Relaxed surfaces of Tl2Sn2Pm7Ca5N4 (P2/m)

Miller indices refer to the conventional cell with roughly a = 7.0 Å, b = 7.0 Å, c = 9.9 Å, beta = 90.2°. A slab's termination, or an adsorbate's site, needn't be the most stable one. Unless it was free, the lattice is the bulk crystal's, which may come from another functional.

A (001) slab (10 Ca, 8 N, 14 Pm, 4 Sn and 4 Tl atoms), relaxed in r2SCAN with the first 20 atoms held:
40
Lattice="6.9709 0 0 0 6.9737 0 0 0 32.8734" pbc="T T F"
Pm 3.479 0 12.702
Sn 6.964 0 12.702
Tl 3.479 3.487 12.702
Ca 6.964 3.487 12.702
Pm 1.719 1.752 15.144
Pm 1.719 5.222 15.144
N 3.453 0 15.183
Ca 5.221 1.754 15.159
N 0.024 3.487 15.21
Ca 5.221 5.219 15.159
Pm 3.472 0 17.664
Tl 6.957 0 17.664
Sn 3.472 3.487 17.664
Pm 6.957 3.487 17.664
N 3.49 0 20.145
N 6.919 3.487 20.118
Ca 1.722 1.754 20.169
Pm 5.225 1.752 20.183
Ca 1.722 5.219 20.169
Pm 5.225 5.222 20.183
Pm 3.395 0 7.8
Pm 0.083 3.487 7.772
Tl 6.961 0 8.038
Sn 3.51 3.487 7.985
N 3.473 0 10.147
N 6.956 3.487 10.08
Pm 5.223 1.758 10.211
Pm 5.223 5.216 10.211
Ca 1.737 1.763 10.276
Ca 1.737 5.211 10.276
Sn 6.953 0 22.643
Tl 3.438 3.487 22.645
Pm 3.45 0 22.671
Ca 6.946 3.487 22.663
N 3.401 0 24.982
N 0.05 3.487 25.024
Ca 5.201 1.749 25.181
Pm 1.673 1.756 25.17
Pm 1.673 5.217 25.17
Ca 5.201 5.225 25.181

A (001) slab (10 Ca, 8 N, 14 Pm, 4 Sn and 4 Tl atoms), relaxed in r2SCAN with the first 20 atoms held:
40
Lattice="6.9709 0 0 0 6.9737 0 0 0 32.8853" pbc="T T F"
Pm 3.472 0 12.702
Tl 6.957 0 12.702
Sn 3.472 3.487 12.702
Pm 6.957 3.487 12.702
N 3.49 0 15.183
Ca 1.722 1.754 15.207
Pm 5.225 1.752 15.221
N 6.919 3.487 15.156
Ca 1.722 5.219 15.207
Pm 5.225 5.222 15.221
Pm 3.465 0 17.664
Sn 6.95 0 17.664
Tl 3.465 3.487 17.664
Ca 6.95 3.487 17.664
N 3.439 0 20.145
Pm 1.705 1.752 20.106
Ca 5.207 1.754 20.121
Pm 1.705 5.222 20.106
Ca 5.207 5.219 20.121
N 0.01 3.487 20.171
Ca 6.857 3.487 7.684
Pm 3.601 0 7.773
Sn 0.019 0 7.977
Tl 3.465 3.487 8.042
N 3.494 0 10.121
Pm 1.697 1.746 10.126
Pm 1.697 5.227 10.126
Ca 5.234 1.751 10.235
Ca 5.234 5.223 10.235
N 0.013 3.487 10.266
Tl 6.926 0 22.632
Sn 3.456 3.487 22.644
Pm 3.485 0 22.662
Pm 6.921 3.487 22.665
N 3.53 0 25.012
N 6.873 3.487 25.017
Ca 1.713 1.746 25.231
Ca 1.713 5.228 25.231
Pm 5.198 1.743 25.277
Pm 5.198 5.231 25.277

A (110) slab (15 Ca, 12 N, 21 Pm, 6 Sn and 6 Tl atoms), relaxed in r2SCAN with the first 20 atoms held:
60
Lattice="9.8603 0 0 0.0098 9.9238 0 0 0 27.8451" pbc="T T F"
N 2.497 2.442 12.67
Ca 0.017 2.493 12.7
Pm 4.922 2.507 12.698
N 7.387 2.469 12.71
Ca 2.475 4.95 12.694
Pm 7.405 4.95 12.694
Pm 0.028 7.392 12.69
Ca 4.932 7.407 12.689
N 7.423 7.431 12.679
N 2.453 7.457 12.719
Pm 2.48 9.912 12.694
Pm 7.41 9.912 12.694
Ca 2.468 2.491 15.149
Pm 2.482 7.39 15.144
Pm 7.4 2.505 15.175
Tl 0.011 4.947 15.159
Sn 4.941 4.947 15.159
Ca 7.414 7.404 15.169
Sn 0.016 9.909 15.159
Tl 4.946 9.909 15.159
Ca 4.965 2.37 7.648
Pm 9.815 2.645 7.598
Ca 7.275 4.945 7.639
Ca 9.843 7.316 7.616
Pm 4.946 7.56 7.624
Pm 2.579 5.025 7.667
Pm 7.525 0.043 7.785
N 7.475 2.427 7.826
N 2.518 7.409 7.841
Pm 2.345 9.915 7.8
N 2.429 2.445 7.871
N 7.347 7.478 7.86
Ca 7.409 2.53 10.192
Pm 2.448 2.565 10.21
Sn 0.008 4.949 10.19
Tl 4.916 4.969 10.19
Ca 2.484 7.387 10.22
Pm 7.39 7.361 10.177
Sn 4.939 9.911 10.209
Tl 9.867 9.912 10.238
Pm 7.388 0 17.64
N 7.42 2.442 17.598
Ca 4.951 2.481 17.614
Ca 7.42 4.946 17.627
Ca 0.011 7.379 17.595
N 2.491 7.43 17.591
Pm 2.475 9.9 17.61
Pm 9.84 2.536 17.696
Pm 2.453 4.961 17.694
Pm 4.947 7.411 17.705
N 2.483 2.462 17.785
N 7.42 7.428 17.797
Tl 0.023 9.909 19.748
Tl 4.921 4.955 19.797
Sn 4.938 9.881 19.828
Sn 0.037 4.928 19.881
Pm 2.539 2.435 20.103
Ca 7.337 2.508 20.133
Ca 2.407 7.449 20.148
Pm 7.506 7.369 20.08

A (100) slab (10 Ca, 8 N, 14 Pm, 4 Sn and 4 Tl atoms), relaxed in r2SCAN with the first 16 atoms held:
40
Lattice="6.9737 0 0 0 9.9238 0 0 0 29.4325" pbc="T T F"
N 0 7.428 12.943
N 0 2.467 12.987
Pm 0 4.947 12.965
Tl 3.487 4.947 12.965
Pm 0 9.909 12.965
Sn 3.487 9.909 12.965
Pm 1.752 2.503 14.722
Pm 5.222 2.503 14.722
Ca 1.754 7.402 14.711
Ca 5.219 7.402 14.711
N 3.487 2.435 16.416
Sn 0 4.943 16.451
Ca 3.487 4.943 16.451
N 3.487 7.45 16.485
Tl 0 9.904 16.451
Pm 3.487 9.904 16.451
Pm 1.449 2.429 8.11
Ca 1.527 7.516 8.073
Ca 3.636 4.906 9.344
N 3.226 2.433 9.383
Pm 3.663 0.012 9.461
N 3.377 7.53 9.537
Sn 0.169 4.965 9.591
Tl 0.14 9.919 9.662
Ca 5.351 2.521 11.034
Pm 5.429 7.376 10.966
Ca 1.888 2.519 11.355
Pm 1.959 7.355 11.376
Ca 5.346 2.492 18.05
Pm 5.422 7.376 18.013
Ca 1.88 2.492 18.34
Pm 1.963 7.374 18.381
Tl 3.629 4.934 19.828
Sn 3.606 9.887 19.792
N 6.839 7.44 19.885
Pm 0.155 9.884 19.948
N 6.714 2.482 20.015
Pm 0.156 4.909 20.053
Pm 4.913 2.427 21.31
Ca 4.963 7.42 21.362

A (010) slab (10 Ca, 8 N, 14 Pm, 4 Sn and 4 Tl atoms), relaxed in r2SCAN with the first 16 atoms held:
40
Lattice="6.9709 0 0 0.0138 9.9238 0 0 0 29.4303" pbc="T T F"
Tl 0 0 12.962
Pm 3.485 0 12.962
N 3.467 2.481 12.962
Sn 0.007 4.962 12.962
Pm 3.492 4.962 12.962
N 3.518 7.443 12.962
Pm 1.732 2.52 14.714
Ca 5.235 2.505 14.717
Ca 1.75 7.419 14.717
Pm 5.252 7.404 14.714
Pm 0 0 16.449
Sn 3.485 0 16.449
N 0.038 2.454 16.449
Ca 0.007 4.962 16.449
Tl 3.492 4.962 16.449
N 6.947 7.47 16.449
Pm 4.932 7.469 8.049
Ca 4.998 2.491 8.133
Ca 0.148 4.958 9.347
Pm 0.169 0.052 9.419
N 6.682 7.472 9.377
N 6.896 2.389 9.535
Tl 3.67 5.003 9.631
Sn 3.621 9.911 9.625
Pm 1.91 2.545 10.944
Ca 1.901 7.412 11.028
Ca 5.402 2.496 11.365
Pm 5.425 7.419 11.37
Pm 1.897 2.574 18.031
Ca 1.892 7.368 18.035
Ca 5.372 2.531 18.333
Pm 5.422 7.37 18.367
Tl 0.131 0.027 19.75
Sn 0.13 4.944 19.853
N 3.376 7.429 19.894
Pm 3.633 9.855 19.924
N 3.197 2.47 20.027
Pm 3.65 5.032 20.096
Ca 1.441 7.493 21.307
Pm 1.431 2.449 21.362
